Relaxed structures: amorphous SiO2/HfO2 with an oxide layer of 75% Y and 25% Ca

Each slab has the added oxide between SiO2 below and HfO2 above. Learned potentials melted, quenched and relaxed it. DFT then relaxed only its middle, for up to 12 steps.

A slab (Ca2Hf24O107Si24Y6), relaxed in r2SCAN:
163
Lattice="10.5 0 0 0 10.5 0 0 0 29" pbc="T T F"
O 6.974 1.133 5.201
O 1.548 0.157 5.425
O 4.211 0.313 5.381
O 9.504 0.503 5.391
O 8.792 3.213 5.391
Si 8.408 1.641 5.79
O 10.424 8.464 5.919
O 9.564 5.928 6.039
Si 5.689 0.572 6.051
Si 2.854 0.858 6.097
Si 0.152 10.073 6.084
O 3.076 2.492 6.172
Si 8.686 4.574 6.336
O 7.142 5.053 6.317
O 6.045 9.573 6.546
Si 9.586 7.378 6.816
O 4.683 4.481 6.934
O 8.088 7.968 6.915
O 5.433 1.809 7.088
Si 4.251 2.934 7.234
O 8.391 1.663 7.424
Si 5.97 5.375 7.381
O 5.741 6.997 7.46
Si 6.633 8.383 7.458
O 2.651 0.529 7.707
O 0.215 10.229 7.72
O 0.504 2.255 7.762
O 9.149 4.119 7.83
Si 9.465 2.589 8.226
Si 1.196 0.878 8.341
O 10.138 7.206 8.349
O 3.826 2.789 8.773
O 6.43 4.784 8.817
O 6.766 9.087 8.901
O 9.199 2.346 9.784
O 1.435 0.668 9.902
Si 10.015 6.871 9.889
O 8.446 6.485 9.999
O 0.508 5.644 10.179
Si 3.501 3.009 10.328
O 1.975 3.546 10.374
Si 6.141 4.615 10.375
Si 6.211 9.31 10.463
O 4.644 8.858 10.645
O 4.582 4.253 10.748
O 10.359 8.061 10.94
O 7.376 3.834 11.021
O 6.129 6.117 11.041
O 6.452 0.25 11.234
Si 8.766 2.979 11.193
Si 0.974 4.493 11.204
O 3.744 1.772 11.273
Si 7.581 6.877 11.295
Y 2.851 10.349 11.314
O 7.216 8.419 11.371
O 10.1 3.751 11.743
Y 3.991 6.789 11.693
O 2.246 7.904 12.106
O 8.301 1.842 12.222
Si 0.688 8.384 12.319
O 1.892 5.119 12.371
O 0.918 9.967 12.515
Si 7.017 0.93 12.619
O 8.331 6.334 12.551
O 5.807 1.774 13.331
O 5.084 7.561 13.284
O 0.057 7.515 13.581
O 7.603 0.018 13.837
O 3.539 0.309 13.798
Ca 1.042 0.82 14.248
Si 4.573 1.446 14.344
O 4.17 5.429 14.283
Y 1.43 5.856 14.321
Hf 8.756 6.519 14.461
Si 5.344 6.628 14.564
O 3.745 2.829 14.689
O 9.881 4.972 14.811
O 6.835 6.049 14.818
O 9.398 1.858 14.937
O 9.88 9.843 14.895
Si 8.652 0.402 15.06
Si 3.879 4.261 15.471
O 5.107 0.824 15.783
Y 3.846 9.344 15.797
O 1.834 7.378 15.886
O 4.978 7.454 15.896
O 2.383 4.7 16.022
O 1.866 10.147 16.025
O 9.269 7.36 16.192
Hf 0.325 8.752 16.289
Y 9.129 3.512 16.398
O 8.023 0.261 16.526
O 4.971 4.434 16.583
O 0.046 4.915 17.649
O 7.706 4.892 17.618
Hf 1.899 6.062 17.666
Y 5.69 6.175 17.713
O 10.412 10.007 17.846
Hf 5.514 1.108 17.855
O 7.316 2.343 17.877
O 10.324 2.281 17.874
Ca 1.908 0.935 18.015
O 3.819 2.204 17.965
O 7.41 7.51 18.041
O 4.286 9.872 17.957
O 3.59 7.029 18.104
O 0.427 7.476 18.074
Hf 9.061 6.305 18.247
Hf 8.789 0.775 18.424
O 6.837 10.425 18.843
O 2.191 4.622 19.067
O 5.473 4.663 19.393
Hf 3.804 3.404 19.548
Hf 0.263 3.551 19.452
Hf 7.277 3.634 19.478
Hf 3.597 8.516 19.5
O 2.051 9.864 19.547
Hf 7.342 8.694 19.624
Hf 0.341 8.853 19.623
O 9.054 4.742 19.739
O 5.529 2.125 19.925
O 9.057 9.923 19.902
O 8.945 2.193 19.999
O 1.915 2.294 20.001
O 9.071 7.412 19.997
O 5.5 7.766 19.967
O 1.95 7.392 20.072
O 0.249 3.362 21.664
O 3.741 3.363 21.661
O 7.252 3.36 21.664
O 0.247 8.611 21.657
O 3.744 8.61 21.656
O 7.253 8.61 21.658
O 0.245 0.834 21.859
O 3.743 0.833 21.856
O 7.249 0.833 21.853
O 0.244 6.081 21.857
O 3.747 6.082 21.857
O 7.245 6.081 21.853
Hf 1.994 1.949 22.148
Hf 5.496 1.947 22.14
Hf 8.997 1.951 22.145
Hf 1.994 7.196 22.138
Hf 5.497 7.197 22.141
Hf 8.996 7.199 22.139
Hf 0.245 4.612 23.25
Hf 3.744 4.611 23.248
Hf 7.245 4.613 23.247
Hf 0.245 9.859 23.244
Hf 3.744 9.858 23.243
Hf 7.247 9.862 23.243
O 1.997 3.315 23.624
O 5.492 3.316 23.612
O 9 3.316 23.622
O 1.998 8.562 23.613
O 5.497 8.565 23.612
O 8.999 8.565 23.614
O 1.994 0.504 23.674
O 5.496 0.506 23.666
O 8.995 0.508 23.673
O 1.994 5.758 23.671
O 5.497 5.758 23.674
O 8.992 5.76 23.671

A slab (Ca2Hf24O107Si24Y6), relaxed in r2SCAN:
163
Lattice="10.5 0 0 0 10.5 0 0 0 29" pbc="T T F"
O 3.003 5.303 5.232
O 2.218 7.992 5.266
O 0.328 6.162 5.465
O 0.389 10.054 5.503
O 3.007 0.001 5.795
O 3.948 2.685 5.786
Si 1.937 6.441 5.77
O 8.006 0.011 5.923
O 5.602 4.932 6.012
O 9.13 8.247 5.992
Si 1.809 9.397 6.028
Si 4.059 4.326 6.078
O 8.254 5.712 6.23
Si 9.542 6.713 6.343
Si 9.46 9.825 6.286
Si 3.913 1.186 6.505
O 5.473 0.71 6.661
Si 6.841 5.403 7.01
Si 6.946 0.243 7.167
O 2.064 6.485 7.396
O 3.537 4.511 7.559
O 1.465 8.93 7.591
O 6.519 6.773 7.833
O 9.767 10.467 7.776
O 10.076 6.903 7.87
O 3.166 1.264 7.95
O 6.835 9.361 8.037
O 7.665 1.368 8.118
O 7.048 4.171 8.065
Si 1.074 7.456 8.231
Si 9.141 1.09 8.793
Si 6.793 7.977 8.892
O 10.055 2.446 9.028
Si 3.351 4.06 9.066
O 4.75 3.23 9.308
O 1.929 3.364 9.342
Si 3.088 0.605 9.444
Si 6.261 3.81 9.414
O 4.497 10.342 9.566
O 1.207 7.292 9.821
O 8.152 7.625 9.755
O 1.75 10.356 9.829
Si 0.474 3.268 10.104
O 3.449 5.297 10.117
O 5.715 8.189 10.07
O 9.152 0.388 10.28
O 0.085 4.857 10.337
O 6.196 5.196 10.274
O 7.031 2.768 10.363
Si 5.406 9.682 10.725
O 3.14 1.646 10.761
O 6.742 0.109 10.911
Si 0.637 6.271 10.943
Si 8.379 7.543 11.356
O 0.385 2.558 11.554
Si 8.277 0.126 11.654
Si 3.311 5.333 11.722
O 9.843 6.939 11.674
Y 1.209 0.243 11.856
Si 6.643 2.532 11.918
Si 6.215 5.433 11.858
O 1.869 6.004 12.003
O 8.037 8.945 12.078
O 4.746 9.432 12.143
Si 3.607 2.206 12.174
O 7.245 6.634 12.166
O 5.197 1.998 12.354
O 3.334 3.83 12.377
O 4.722 5.978 12.351
O 7.847 1.64 12.508
O 6.728 4.061 12.58
O 9.618 0.084 12.751
O 1.557 8.888 12.836
O 2.7 1.538 13.309
Y 9.652 3.066 13.545
Y 5.934 8.332 13.543
O 0.863 4.03 14.333
Si 1.372 8.44 14.357
O 10.25 8.343 14.733
Hf 9.235 10.058 14.748
O 7.303 9.641 14.777
Y 2.704 3.179 14.936
O 8.841 4.72 14.889
O 1.931 6.991 14.858
O 9.531 1.523 15.021
O 6.922 6.986 15.072
O 4.472 8.547 15.097
O 1.887 9.677 15.315
O 4.446 4.204 15.612
Y 0.349 5.648 15.655
Ca 3.86 6.457 15.998
O 3.829 1.575 16.114
Hf 3.626 10.069 16.166
Hf 7.683 5.502 16.291
Hf 7.035 8.476 16.574
Ca 8.031 1.859 16.655
O 2.038 4.748 16.797
O 8.707 9.981 16.911
O 6.879 3.809 16.964
Hf 5.04 2.975 17.128
O 8.644 7.224 17.051
O 5.413 9.615 17.173
O 5.911 6.599 17.285
O 9.48 5.053 17.649
O 6.11 1.441 17.836
O 2.49 7.06 18.046
O 2.618 10.152 17.979
O 9.548 1.757 18.191
O 3.675 3.236 18.534
Hf 2.396 4.975 18.737
O 7.105 8.549 18.764
Hf 9.475 10.366 18.799
Hf 9.414 6.815 18.92
O 0.062 8.527 18.95
Hf 5.871 10.32 19.022
Hf 2.462 1.587 19.189
O 1.284 3.247 19.177
Hf 5.772 7 19.216
Hf 2.384 8.55 19.229
Y 9.7 3.534 19.312
O 4.423 8.565 19.452
O 0.567 5.721 19.635
O 4.185 5.714 19.635
O 7.758 0.335 19.718
O 0.811 0.48 19.711
O 7.685 5.968 19.654
O 4.178 0.722 19.763
O 2.446 1.936 21.32
O 5.943 1.936 21.317
O 9.444 1.938 21.318
O 2.447 7.183 21.304
O 5.95 7.187 21.303
O 9.453 7.184 21.301
O 2.45 4.654 21.503
O 5.948 4.657 21.496
O 9.448 4.656 21.501
O 2.448 9.908 21.508
O 5.947 9.91 21.512
O 9.45 9.91 21.506
Hf 0.698 0.524 21.8
Hf 4.197 0.525 21.804
Hf 7.699 0.525 21.801
Hf 0.7 5.771 21.784
Hf 4.199 5.773 21.783
Hf 7.699 5.774 21.782
Hf 2.449 3.189 22.902
Hf 5.947 3.192 22.897
Hf 9.446 3.19 22.9
Hf 2.448 8.432 22.892
Hf 5.949 8.434 22.893
Hf 9.45 8.433 22.889
O 0.694 1.891 23.274
O 4.199 1.894 23.277
O 7.696 1.896 23.273
O 0.698 4.334 23.317
O 4.199 4.338 23.318
O 7.695 4.34 23.316
O 0.698 7.135 23.26
O 4.202 7.14 23.255
O 7.701 7.141 23.255
O 0.698 9.577 23.321
O 4.195 9.581 23.327
O 7.701 9.582 23.322

A slab (Ca2Hf24O107Si24Y6), relaxed in r2SCAN:
163
Lattice="10.5 0 0 0 10.5 0 0 0 29" pbc="T T F"
O 7.656 1.917 5.348
O 2.867 2.865 5.312
O 5.545 3.432 5.279
O 0.218 3.483 5.274
O 0.972 0.906 5.411
O 0.403 8.743 5.468
O 8.999 10.304 5.467
O 10.279 6.094 5.585
O 8.203 4.44 5.684
Si 1.363 2.436 5.801
Si 7.058 3.302 5.896
Si 9.795 4.607 6.035
O 2.228 7.192 5.997
Si 0.024 10.211 5.989
Si 7.805 0.562 6.213
Si 4.264 2.882 6.159
Si 0.621 7.326 6.208
O 6.435 10.212 6.208
O 4.045 9.175 6.458
O 4.459 1.349 6.687
Si 3.308 7.849 7.006
Si 5.028 10.358 6.991
O 4.31 6.599 7.296
O 1.403 2.57 7.423
O 4.238 3.925 7.416
O 6.815 3.069 7.467
O 10.083 4.404 7.646
O 0.079 10.281 7.626
O 8.265 0.832 7.758
O 2.075 5.135 7.828
O 0.199 7.421 7.792
Si 3.682 5.298 8.05
Si 1.043 3.939 8.222
O 2.537 8.238 8.395
O 7.855 5.458 8.479
O 5.268 10.115 8.57
Si 9.358 0.05 8.679
Si 7.485 3.874 8.705
Si 1.299 7.331 8.941
O 8.787 9.189 9.304
O 8.593 3.004 9.425
O 0.711 3.461 9.713
O 3.777 5.338 9.676
O 10.003 0.978 9.839
O 6.436 4.339 9.93
Si 7.659 5.938 10.048
Si 5.383 0.227 10.096
O 7.021 7.413 10.131
O 5.492 1.878 10.213
Si 9.918 2.562 10.241
O 1.116 6.468 10.171
Si 7.8 8.806 10.561
O 6.725 10.006 10.688
O 4.006 10.272 10.798
Si 5.921 3.211 11.103
O 8.692 5.547 11.117
Si 3.421 5.146 11.301
O 9.979 2.754 11.806
O 4.719 4.13 11.775
O 8.731 8.546 11.835
O 2.281 4.26 11.986
O 3.302 6.619 12
O 7.089 2.909 12.077
Ca 0.13 5.121 12.17
O 0.701 7.609 12.431
Si 3.679 10.369 12.407
O 2.835 1.199 12.779
O 2.887 9.04 12.851
O 5.175 0 13.018
Si 2.301 7.532 13
Si 9.929 8.508 12.969
Y 0.617 1.527 13.188
O 10.377 10.01 13.302
Y 3.497 3.235 13.809
Y 7.755 3.22 14.11
O 9.686 4.574 14.168
O 5.652 2.242 14.363
O 9.344 7.961 14.377
Si 5.598 0.639 14.471
O 1.512 2.925 14.546
O 2.122 6.94 14.45
O 6.659 5.165 14.649
O 9.597 1.707 14.864
O 6.883 10.296 15.035
Y 8.603 6.093 15.389
O 4.434 0.133 15.49
O 4.562 7.444 15.524
O 3.808 4.381 15.603
Y 9.668 9.993 15.595
Hf 10.479 3.328 15.917
Hf 5.272 5.652 15.991
O 8.398 3.942 16.154
Hf 5.599 9.027 16.209
O 1.171 9.521 16.182
O 7.061 7.48 16.357
Y 2.324 7.623 16.544
O 0.856 5.085 16.915
Ca 2.706 0.541 17.044
O 1.396 2.452 17.186
O 3.953 9.033 17.535
O 3.935 2.467 17.627
Hf 2.643 4.044 17.625
O 9.271 9.229 17.647
O 9.524 2.519 17.72
O 3.67 5.912 17.676
O 8.931 6.048 17.72
O 6.216 5.104 17.8
O 6.506 9.511 17.974
Hf 8.01 3.889 18.103
Hf 7.912 7.835 18.209
O 1.078 7.538 18.564
O 6.822 2.448 18.651
O 1.369 0.394 18.943
Hf 0.097 5.807 19.005
Hf 0.295 2.116 19.176
Hf 5.022 2.293 19.231
Hf 0.095 9.364 19.207
O 1.354 4.104 19.262
Hf 4.959 5.93 19.263
Hf 5.002 9.14 19.27
O 6.349 7.426 19.393
O 4.267 0.493 19.693
O 4.132 4.086 19.697
O 9.192 4.229 19.703
O 9.478 0.569 19.773
O 3.858 7.552 19.798
O 9.284 7.605 19.76
O -0.001 2.314 21.374
O 5.248 2.313 21.372
O 0.001 5.815 21.375
O 5.251 5.816 21.374
O 0 9.314 21.373
O 5.25 9.314 21.375
O 2.721 2.312 21.568
O 7.972 2.312 21.568
O 2.721 5.81 21.569
O 7.972 5.811 21.57
O 2.722 9.309 21.57
O 7.971 9.311 21.569
Hf 3.835 0.561 21.857
Hf 9.085 0.561 21.856
Hf 3.835 4.061 21.857
Hf 9.087 4.061 21.858
Hf 3.837 7.561 21.859
Hf 9.086 7.562 21.858
Hf 1.25 2.31 22.957
Hf 6.499 2.31 22.958
Hf 1.25 5.809 22.96
Hf 6.5 5.809 22.959
Hf 1.25 9.308 22.959
Hf 6.5 9.309 22.958
O 5.203 0.565 23.33
O 10.454 0.563 23.331
O 5.204 4.064 23.329
O 10.453 4.063 23.332
O 5.203 7.564 23.333
O 10.453 7.565 23.334
O 2.395 0.559 23.38
O 7.645 0.559 23.38
O 2.396 4.06 23.383
O 7.646 4.059 23.382
O 2.394 7.557 23.382
O 7.644 7.559 23.381

A slab (Ca2Hf24O107Si24Y6), relaxed in r2SCAN:
163
Lattice="10.5 0 0 0 10.5 0 0 0 29" pbc="T T F"
O 1.528 5.65 5.395
O 10.086 7.745 5.495
O 4.692 8.739 5.536
O 2.846 0.21 5.644
O 2.357 2.89 5.597
O 7.409 8.107 5.583
O 0.362 1.265 5.67
O 3.949 4.829 6.02
O 2.122 8.178 6.015
Si 0.961 7.053 6.077
O 8.904 10.155 6.064
Si 1.901 1.433 6.158
Si 2.369 4.428 6.15
Si 8.849 8.543 6.216
Si 3.306 9.261 6.242
O 8.444 2.309 6.296
O 6.804 4.389 6.309
Si 5.981 8.136 6.346
Si 9.491 1.085 6.516
Si 5.364 5.053 6.79
O 5.612 6.641 6.83
Si 8.04 3.655 7.119
O 9.398 4.539 7.371
O 1.598 4.3 7.606
O 0.579 6.617 7.594
O 6.166 9.104 7.654
O 1.927 1.31 7.791
O 8.875 8.168 7.79
O 3.611 9.394 7.842
O 9.86 1.13 8.103
Si 0.256 5.11 8.109
O 5.057 4.369 8.221
O 7.438 3.297 8.596
Si 4.966 9.235 8.733
Si 0.757 1.27 8.908
Si 6.073 3.781 9.329
Si 8.677 8.203 9.373
O 5.057 0.073 9.611
O 7.886 6.819 9.631
O 10.373 5.147 9.688
O 1.069 10.385 9.703
O 4.856 8.023 9.803
O 0.919 2.444 9.978
O 5.301 2.593 10.039
O 7.729 9.389 9.957
O 10.05 8.323 10.248
O 6.399 4.856 10.48
Si 5.42 1.155 10.71
Si 7.268 6.12 10.934
Si 0.299 9.633 10.904
O 9.173 3.032 11.015
Si 9.704 4.604 11.064
O 9.554 0.228 11.267
O 6.898 0.932 11.307
Si 7.974 10.23 11.335
Si 0.206 2.522 11.436
Si 4.775 7.649 11.396
O 3.707 6.41 11.477
O 8.593 5.566 11.745
O 6.306 7.084 11.8
O 4.301 1.244 11.923
O 0.459 4.13 12.038
O 3.434 3.859 12.22
O 1.157 9.387 12.219
O 4.45 8.816 12.437
O 0.87 1.66 12.586
O 7.918 9.453 12.716
Si 3.501 5.435 12.754
Si 4.235 2.609 12.886
O 5.638 3.093 13.393
Y 2.928 10.168 13.401
O 2.132 5.484 13.616
Ca 9.972 0.098 13.921
O 4.623 5.84 13.875
O 3.297 1.997 14.101
Y 1.371 3.334 14.087
Y 6.783 8.629 14.371
O 7.724 6.7 14.627
Y 6.518 4.747 14.658
O 9.97 2.326 14.753
O 1.48 10.125 15.023
O 7.267 2.537 15.177
O 4.895 9.785 15.211
O 8.346 9.768 15.402
Ca 5.262 1.766 15.613
Y 2.971 6.08 15.6
Y 9.734 6.528 15.58
O 1.227 7.444 15.571
Si 8.751 2.758 15.695
O 8.704 4.431 15.896
O 4.901 4.22 16.024
O 1.289 4.521 15.962
Hf 1.305 9.13 16.741
O 3.431 7.83 16.961
O 9.787 8.164 17.088
O 6.66 8.315 17.131
Hf 4.849 9.33 17.197
O 8.876 2.296 17.253
O 6.418 0.388 17.373
Hf 8.362 9.706 17.378
O 10.311 0.046 17.469
O 6.72 5.657 17.543
O 3.054 10.391 17.496
O 10.068 5.748 17.639
O 3.124 5.311 17.792
Hf 1.201 4.422 17.982
Hf 5.089 4.395 17.971
Hf 8.438 4.397 18.035
O 1.679 2.502 18.165
O 4.551 2.463 18.208
O 6.819 3.406 18.732
O 1.413 8.158 18.725
Hf 10.224 1.537 18.888
Hf 3.041 1.225 18.968
Hf 6.44 1.485 19.045
O 10.048 3.575 18.974
Hf 3.145 7.044 18.997
Hf 6.656 7.168 18.971
Hf 10.083 7.24 19.043
O 4.859 8.207 19.048
O 8.337 8.366 19.136
O 8.338 0.652 19.366
O 4.909 5.724 19.547
O 4.843 0.377 19.604
O 1.291 0.457 19.639
O 1.345 5.76 19.565
O 8.355 5.805 19.556
O 3.093 1.699 21.193
O 6.595 1.702 21.192
O 10.092 1.701 21.191
O 3.094 6.949 21.188
O 10.095 6.949 21.191
O 6.593 6.952 21.19
O 3.096 4.423 21.388
O 6.595 4.424 21.386
O 10.098 4.423 21.387
O 3.096 9.673 21.388
O 6.596 9.675 21.387
O 10.1 9.674 21.389
Hf 1.348 0.288 21.678
Hf 4.846 0.288 21.677
Hf 8.348 0.288 21.675
Hf 1.346 5.538 21.675
Hf 4.846 5.538 21.674
Hf 8.347 5.538 21.673
Hf 3.096 2.953 22.777
Hf 6.596 2.953 22.776
Hf 10.096 2.951 22.776
Hf 3.096 8.2 22.775
Hf 6.595 8.202 22.775
Hf 10.097 8.201 22.775
O 1.344 1.66 23.148
O 4.846 1.659 23.148
O 8.346 1.656 23.148
O 1.348 6.909 23.145
O 4.844 6.908 23.145
O 8.345 6.906 23.145
O 1.346 4.101 23.205
O 4.847 4.1 23.202
O 8.346 4.097 23.198
O 1.347 9.35 23.207
O 4.846 9.349 23.203
O 8.347 9.346 23.198

A slab (Ca2Hf24O107Si24Y6), relaxed in r2SCAN:
163
Lattice="10.5 0 0 0 10.5 0 0 0 29" pbc="T T F"
O 2.196 9.582 5.119
O 3.457 1.497 5.258
O 4.907 9.695 5.278
O 2.229 6.995 5.404
O 3.56 4.339 5.502
O 10.252 8.343 5.635
Si 3.481 10.419 5.689
Si 1.383 8.343 5.838
O 7.583 8.795 5.889
Si 3.714 2.834 6.188
Si 2.72 5.62 6.168
O 10.402 2.577 6.399
Si 6.082 9.27 6.354
O 9.355 0.16 6.474
O 1.267 4.969 6.489
Si 9.071 9.065 6.545
O 5.261 2.635 6.709
O 6.335 0.138 7.17
Si 0.986 3.529 7.163
O 5.471 8.047 7.218
Si 9.438 1.567 7.255
O 2.467 2.821 7.285
O 3.37 10.364 7.33
O 7.912 2.169 7.408
O 3.667 6.087 7.415
O 1.453 8.596 7.444
Si 6.341 1.71 7.525
O 9.073 8.654 8.134
Si 4.519 7.212 8.227
Si 2.511 9.425 8.348
O 0.241 3.894 8.536
O 10.253 1.353 8.649
O 9.43 6.233 8.875
O 3.45 8.221 8.938
O 5.879 1.898 9.057
Si 9.021 7.691 9.384
O 5.33 6.495 9.459
O 1.791 10.312 9.457
Si 10.251 5.007 9.612
Si 0.648 0.861 9.898
O 7.548 7.795 9.983
O 0.878 5.83 10.445
O 10.037 8.082 10.549
Si 6.024 1.58 10.622
Si 6.204 7.257 10.637
O 1.342 2.049 10.735
O 9.396 4.17 10.741
O 7.446 0.755 10.841
O 10.091 0.132 10.858
O 4.82 0.564 11.082
O 5.34 8.523 11.082
O 2.926 4.094 11.337
Si 0.497 7.11 11.404
O 5.968 2.908 11.524
Si 8.813 0.558 11.696
O 1.816 7.979 11.708
Si 1.978 2.973 11.911
O 6.454 6.284 11.899
Si 4.994 9.767 12.031
Y 4.765 4.765 12.081
Si 9.569 3.587 12.261
O 9.065 2.026 12.358
O 0.659 3.64 12.711
O 10.222 6.603 12.745
O 3.726 9.317 12.918
O 8.681 9.962 12.883
O 2.838 2.115 12.998
Si 2.681 8.085 13.084
O 6.167 10.109 13.067
O 8.582 4.248 13.332
O 3.187 6.561 13.394
Ca 6.882 2.438 13.581
Y 7.971 6.27 13.812
O 5.526 4.198 13.976
Si 7.48 9.897 13.999
O 1.692 8.484 14.315
Si 3.453 1.912 14.488
Y 1.034 6.106 14.486
O 4.954 1.425 14.624
O 7.354 8.414 14.654
O 7.581 0.628 15.008
O 2.322 1.087 15.345
O 3.386 3.326 15.373
O 9.468 6.314 15.467
O 6.66 5.895 15.567
Hf 5.152 4.612 15.859
O 1.418 4.711 16.216
Y 1.498 9.575 16.228
O 4.206 6.32 16.437
O 1.163 7.238 16.421
Y 6.065 7.817 16.37
Ca 6.052 1.116 16.567
Hf 1.837 2.72 16.707
O 0.281 1.072 16.862
O 6.171 3.515 17.252
Hf 9.786 6.869 17.283
Hf 2.472 6.106 17.45
O 6.137 9.607 17.617
O 3.062 8.584 17.657
O 3.134 1.626 17.814
O 7.734 7.285 17.841
O 10.284 8.783 17.761
O 3.21 4.177 17.962
O 7.646 1.617 18.312
O 0.363 3.133 18.274
Hf 9.731 1.388 18.507
O 0.557 5.938 18.676
Hf 7.053 3.453 19.066
O 8.551 5.047 19.148
O 3.435 6.35 19.337
O 1.073 0.415 19.422
O 5.911 5.226 19.434
Hf 3.739 8.453 19.454
Y 6.763 10.216 19.531
Hf 2.897 1.205 19.613
Hf 7.331 6.682 19.646
O 4.401 10.417 19.624
Hf 10.44 4.338 19.723
Hf 3.998 4.471 19.731
Hf 0.057 9.107 19.715
O 9.02 10.397 19.685
O 5.384 2.802 20.123
O 5.739 8.005 20.109
O 9.055 2.814 20.16
O 8.997 7.769 20.248
O 2.213 3.071 20.261
O 1.904 8.323 20.252
O 0.223 4.161 21.87
O 3.722 4.16 21.871
O 7.224 4.162 21.87
O 0.223 9.409 21.852
O 3.719 9.408 21.852
O 7.221 9.409 21.854
O 0.224 1.638 22.061
O 3.727 1.635 22.06
O 7.226 1.637 22.062
O 0.223 6.883 22.053
O 3.724 6.883 22.055
O 7.223 6.883 22.053
Hf 1.974 8 22.337
Hf 5.474 8 22.336
Hf 8.974 7.999 22.337
Hf 1.976 2.752 22.356
Hf 5.475 2.752 22.357
Hf 8.974 2.753 22.356
Hf 0.225 0.163 23.439
Hf 3.725 0.161 23.439
Hf 7.226 0.163 23.441
Hf 0.223 5.419 23.449
Hf 3.723 5.42 23.45
Hf 7.223 5.42 23.451
O 1.972 4.127 23.825
O 5.473 4.128 23.825
O 8.972 4.127 23.826
O 1.975 9.374 23.805
O 5.472 9.374 23.803
O 8.977 9.372 23.804
O 1.975 1.313 23.876
O 5.477 1.312 23.879
O 8.975 1.312 23.878
O 1.973 6.569 23.87
O 5.473 6.57 23.872
O 8.973 6.569 23.872

A slab (Ca2Hf24O107Si24Y6), relaxed in r2SCAN:
163
Lattice="10.5 0 0 0 10.5 0 0 0 29" pbc="T T F"
O 2.8 1.732 5.229
O 3.78 4.45 5.322
O 2.109 9.531 5.462
O 5.702 6.305 5.577
O 2.849 6.98 5.654
Si 3.501 2.99 6.011
Si 4.111 5.93 5.973
O 8.087 7.658 6.047
Si 2.239 0.499 6.16
Si 1.842 8.138 6.303
O 8.111 5.045 6.45
Si 7.133 6.383 6.449
O 0.204 7.961 6.359
O 4.866 2.257 6.501
O 0.777 1.049 6.586
O 9.102 10.183 6.565
Si 9.228 8.556 6.817
O 8.94 2.442 6.874
Si 9.775 1.052 7.174
O 2.535 3.349 7.276
O 3.264 0.193 7.441
Si 8.142 3.76 7.475
O 4.159 5.885 7.597
O 6.579 3.515 7.753
O 2.259 8.384 7.872
Si 5.511 2.351 7.976
O 6.653 6.576 7.991
O 4.837 8.443 8.005
Si 3.508 9.333 8.335
Si 5.133 6.892 8.44
O 8.918 8.432 8.407
O 6.283 1.079 8.621
O 9.939 0.973 8.794
Si 2.794 3.078 8.845
O 4.367 2.756 9.044
O 8.663 4.085 8.986
O 1.934 1.726 9.221
O 2.189 4.201 9.872
Si 8.606 8.813 9.928
O 3.332 9.678 9.86
Si 0.563 1.296 9.967
O 5.094 6.649 10.041
Si 6.802 0.674 10.086
O 8.18 10.372 10.099
O 7.257 8.104 10.423
Si 8.746 4.704 10.498
O 10.292 5.186 10.66
O 6.907 2.093 10.833
O 7.466 5.655 10.84
O 9.884 8.388 10.8
O 5.718 10.239 10.805
O 0.244 2.628 10.887
O 0.665 0.092 11.043
Si 1.006 4.114 11.013
Si 6.416 6.884 10.981
Si 4.135 10.32 11.08
O 3.678 1.239 11.593
O 8.587 3.75 11.852
Si 0.034 9.351 11.962
Si 7.413 2.67 12.233
O 3.9 9.272 12.31
O 5.821 7.252 12.468
O 1.451 4.207 12.556
O 1.14 8.604 12.877
O 9.319 9.784 12.899
O 6.185 3.313 13.048
O 8.175 1.674 13.19
Si 4.78 8.277 13.266
Y 10.205 2.711 13.614
Y 3.394 0.916 13.661
O 1.342 1.409 13.888
O 3.642 7.38 14.02
Ca 3.096 5.119 14.086
O 5.522 9.355 14.237
Y 7.965 10.208 14.39
Si 5.814 3.269 14.648
Hf 1.704 8.095 14.743
O 4.715 2.087 14.945
O 5.191 4.716 14.914
O 1.208 6.079 15.092
O 2.678 9.928 15.088
O 9.613 1.183 15.283
O 7.883 8.325 15.366
O 10.091 3.948 15.532
Ca 7.119 6.05 15.48
Hf 0.959 0.53 15.728
O 7.008 2.869 15.702
O 0.181 9.041 15.705
Si 0.083 5.386 16.097
O 9.317 6.361 16.284
O 1.938 2.197 16.39
Y 4.595 9.099 16.369
O 5.567 7.187 16.488
O 2.634 7.935 16.653
Hf 9.041 8.342 16.938
Y 8.787 2.132 17.082
Y 5.404 1.924 17.229
O 6.199 10.463 17.18
O 8.665 10.301 17.473
O 0.798 5.407 17.625
O 3.633 0.404 17.825
O 7.092 5.24 17.826
O 0.625 0.597 17.86
Hf 2.249 1.87 18.28
O 3.784 6.056 18.286
Hf 5.82 6.771 18.34
Hf 1.969 7.149 18.289
O 4.034 3.037 18.447
O 0.061 8.134 18.421
O 7.553 8.105 18.485
O 7.071 2.409 18.566
O 9.419 3.395 18.733
O 4.964 8.563 18.766
Hf 7.227 10.037 18.975
Hf 7.506 4.208 19.43
O 1.791 3.367 19.539
Hf 0.212 4.637 19.526
Hf 0.343 9.842 19.466
Hf 3.608 4.573 19.579
O 2.216 8.633 19.564
Hf 3.829 9.91 19.602
O 9.022 0.128 19.994
O 5.57 0.402 20.017
O 2.031 0.59 20.026
O 5.598 5.318 19.987
O 1.928 5.837 20.03
O 8.987 5.558 20.06
O 0.275 4.437 21.673
O 3.775 4.436 21.669
O 7.275 4.435 21.672
O 0.274 9.687 21.669
O 3.776 9.685 21.67
O 7.275 9.686 21.671
O 0.275 1.714 21.867
O 3.775 1.712 21.866
O 7.276 1.713 21.868
O 0.276 6.965 21.864
O 3.775 6.963 21.868
O 7.277 6.962 21.867
Hf 2.024 0.601 22.152
Hf 5.525 0.6 22.154
Hf 9.024 0.601 22.154
Hf 2.025 5.851 22.155
Hf 5.525 5.851 22.155
Hf 9.026 5.85 22.155
Hf 0.276 3.186 23.255
Hf 3.775 3.186 23.253
Hf 7.275 3.188 23.255
Hf 0.276 8.435 23.253
Hf 3.776 8.436 23.255
Hf 7.277 8.435 23.254
O 2.028 4.481 23.627
O 5.521 4.481 23.628
O 9.022 4.482 23.629
O 2.023 9.731 23.625
O 5.525 9.73 23.628
O 9.024 9.731 23.627
O 2.024 2.04 23.678
O 5.525 2.04 23.679
O 9.026 2.042 23.68
O 2.024 7.29 23.68
O 5.526 7.29 23.679
O 9.028 7.29 23.68
